Relaxed crystal structures

Ti2O3 (Immm), relaxed in r2SCAN+U:
{"group": "Immm", "cell": {"a": 3.063, "b": 3.835, "c": 9.599}, "sites": [["Ti", "4i", 0, 0, 0.147], ["O", "2b", 0, 0.5, 0.5], ["O", "4j", 0.5, 0, 0.3042]]}

Ti2O3 (C2/c), relaxed in r2SCAN+U:
{"group": "C2/c", "cell": {"a": 9.087, "b": 5.116, "c": 5.487, "beta": 121.56}, "sites": [["Ti", "8f", 0.1066, 0.7469, 0.0547], ["O", "8f", 0.1505, 0.4114, 0.2421], ["O", "4e", 0, 0.9636, 0.25]]}

Ti2O3 (Pbcn), relaxed in r2SCAN+U:
{"group": "Pbcn", "cell": {"a": 7.581, "b": 5.294, "c": 5.205}, "sites": [["Ti", "8d", 0.1084, 0.7442, 0.0169], ["O", "8d", 0.8459, 0.6105, 0.1018], ["O", "4c", 0, 0.0364, 0.25]]}

GdTiO3 (Cmcm), relaxed in r2SCAN+U:
{"group": "Cmcm", "cell": {"a": 3.168, "b": 10.047, "c": 7.26}, "sites": [["Gd", "4c", 0, 0.2518, 0.25], ["Ti", "4a", 0, 0, 0], ["O", "4c", 0, 0.921, 0.25], ["O", "8f", 0, 0.6349, 0.4441]]}
